Relaxed surfaces of ScPt5Ga2 (I4/mmm)

Miller indices refer to the conventional cell with roughly a = 4.0 Å, c = 15.0 Å. A slab's termination, or an adsorbate's site, needn't be the most stable one. Unless it was free, the lattice is the bulk crystal's, which may come from another functional.

A (001) slab (2 Ga, 5 Pt and 1 Sc atoms), relaxed in RPBE:
8
Lattice="4.0916 0 0 0 4.0916 0 0 0 22.3931" pbc="T T F"
Ga 0 0 7.738
Pt 2.046 0 9.179
Pt 0 2.046 9.179
Pt 0 0 11.197
Sc 2.046 2.046 11.197
Pt 2.046 0 13.214
Pt 0 2.046 13.214
Ga 0 0 14.655

A (001) slab with CO added as an adsorbate (1 C, 4 Ga, 1 O, 10 Pt and 2 Sc atoms), relaxed in RPBE with the first 10 atoms held:
18
Lattice="4.0916 4.0916 0 -4.0916 4.0916 0 0 0 22.3931" pbc="T T F"
Ga 0 0 6.488
Ga 0 4.092 6.488
Pt 0 2.046 7.929
Pt -2.046 4.092 7.929
Pt 2.046 4.092 7.929
Pt 0 6.137 7.929
Pt 0 0 9.947
Sc -2.046 2.046 9.947
Sc 2.046 2.046 9.947
Pt 0 4.092 9.947
Pt 0 2.039 11.958
Pt -2.052 4.091 11.958
Pt 2.052 4.091 11.957
Pt 0 6.143 11.957
Ga 0.001 4.092 13.37
Ga 4.091 4.091 13.421
C 0.004 4.096 15.448
O 0.006 4.098 16.6

A (001) slab with CO added as an adsorbate (1 C, 4 Ga, 1 O, 10 Pt and 2 Sc atoms), relaxed in RPBE with the first 10 atoms held:
18
Lattice="4.0916 4.0916 0 -4.0916 4.0916 0 0 0 22.3931" pbc="T T F"
Ga 0 0 6.488
Ga 0 4.092 6.488
Pt 0 2.046 7.929
Pt -2.046 4.092 7.929
Pt 2.046 4.092 7.929
Pt 0 6.137 7.929
Pt 0 0 9.947
Sc -2.046 2.046 9.947
Sc 2.046 2.046 9.947
Pt 0 4.092 9.947
Pt 0 2.046 11.961
Pt -2.046 4.092 11.96
Pt 2.046 4.091 11.961
Pt 0 6.137 11.961
Ga 0 0 13.397
Ga 0 4.092 13.397
C -2.046 5.506 17.481
O 2.046 2.545 17.629
